Relaxed structures: MgSe0.3125Te0.6875/CdS0.3125Se0.125Te0.5625 on MgSe0.3125Te0.6875(001)

Each layer is strained to the substrate's lattice, and an alloy is one quasirandom cell.

Bulk CdS0.3125Se0.125Te0.5625, strained in its (001) plane (16 Cd, 5 S, 2 Se and 9 Te atoms), relaxed in r2SCAN+rVV10:
32
Lattice="8.8954 0 0 0 8.8954 0 0 0 12.4196" pbc="T T T"
Cd 0.16 0.014 0.594
Cd 0.103 4.441 0.581
Cd 4.278 0.164 0.746
Cd 4.342 4.286 0.744
S 2.171 0.048 2.199
Te 6.71 0.049 2.193
Se 2.171 4.41 2.24
Te 6.717 4.4 2.203
Cd 2.214 6.751 3.562
Cd 2.128 2.155 3.684
Cd 6.665 6.663 3.826
Cd 6.782 2.235 3.963
Se 0.094 2.262 5.4
Te 4.374 2.251 5.402
Te 0.076 6.644 5.401
Te 4.359 6.635 5.399
Cd 0.013 0.108 6.914
Cd 4.44 8.888 7.049
Cd 0.162 4.346 7.058
Cd 4.273 4.441 7.181
Te 6.708 4.403 8.642
Te 2.177 0.036 8.668
Te 6.72 0.048 8.667
S 2.173 4.39 8.657
Cd 2.071 6.512 10.077
Cd 2.214 2.36 10.24
Cd 6.851 6.667 10.291
Cd 6.677 2.234 10.44
S 0.07 2.236 11.672
S 4.377 2.234 11.655
S 0.089 6.663 11.694
Te 4.387 6.664 11.672

A superlattice of the two layers (24 Cd, 24 Mg, 6 S, 13 Se and 29 Te atoms), relaxed in r2SCAN:
96
Lattice="8.8954 0 0 0 8.8954 0 0 0 37.4486" pbc="T T T"
Mg 0.042 4.359 0.731
Mg 0.132 0.068 0.921
Mg 4.416 4.448 0.869
Mg 4.315 8.891 1.062
Te 6.721 4.465 2.404
Te 2.179 4.463 2.475
Se 2.176 8.878 2.522
Te 6.715 8.874 2.49
Mg 2.106 2.125 3.962
Mg 2.195 6.766 4.037
Mg 6.802 2.254 4.064
Mg 6.698 6.637 4.142
Se 4.411 6.653 5.44
Se 0.043 2.237 5.514
Te 4.418 2.243 5.48
Se 0.038 6.657 5.495
Mg 0.013 8.887 6.838
Mg 0.125 4.457 6.919
Mg 4.44 8.77 6.912
Mg 4.326 4.572 6.997
Se 2.206 4.467 8.484
Te 6.692 4.463 8.478
Te 2.205 8.879 8.519
Te 6.694 8.879 8.492
Mg 2.226 2.352 10.003
Mg 2.213 6.545 10.029
Mg 6.672 2.221 10.126
Mg 6.676 6.673 10.149
Te 0.041 2.221 11.731
Te 4.409 2.224 11.729
Te 0.037 6.67 11.726
Te 4.407 6.673 11.734
Mg 4.32 0.003 13.416
Mg 4.462 4.446 13.38
Mg 8.877 4.46 13.362
Mg 0.124 8.876 13.396
Se 2.21 8.867 14.925
Te 6.682 8.866 14.926
Te 2.211 4.479 14.985
Te 6.681 4.483 15.046
Mg 2.104 2.094 16.391
Mg 2.236 6.805 16.516
Mg 6.804 2.184 16.579
Mg 6.654 6.725 16.701
Se 0.063 6.735 17.934
Se 0.075 2.171 17.964
Te 4.387 2.175 17.954
Se 4.378 6.736 17.984
Cd 0.129 4.47 19.366
Cd 4.316 4.527 19.489
Cd 0.123 8.881 19.534
Cd 4.305 8.839 19.647
Te 6.708 4.45 20.981
S 2.178 0 21.087
Te 6.701 0 21.139
Se 2.179 4.456 21.057
Cd 2.163 2.17 22.505
Cd 2.183 6.734 22.486
Cd 6.752 2.292 22.777
Cd 6.688 6.606 22.757
Se 0.089 2.275 24.214
Te 4.374 2.261 24.271
Te 0.078 6.635 24.344
Te 4.357 6.622 24.296
Cd 0.007 0.149 25.789
Cd 4.444 8.893 25.928
Cd 0.159 4.307 25.952
Cd 4.268 4.433 26.081
Te 6.705 4.392 27.539
Te 2.175 0.044 27.557
Te 6.72 0.055 27.562
S 2.169 4.383 27.555
Cd 2.074 6.512 28.978
Cd 2.216 2.362 29.151
Cd 6.849 6.664 29.185
Cd 6.672 2.234 29.353
S 0.067 2.252 30.585
S 4.375 2.254 30.576
S 0.087 6.644 30.6
Te 4.388 6.646 30.591
Cd 0.173 0.01 31.899
Cd 0.08 4.44 31.962
Cd 4.264 0.167 32.062
Cd 4.361 4.284 32.13
S 2.167 0.059 33.528
Te 6.713 0.062 33.47
Se 2.168 4.395 33.611
Te 6.72 4.384 33.638
Cd 2.221 6.759 34.9
Cd 2.114 2.139 35.067
Cd 6.654 6.735 35.163
Cd 6.805 2.146 35.346
Te 0.075 6.724 36.727
Se 0.098 2.157 36.849
Te 4.378 2.159 36.775
Te 4.358 6.731 36.754
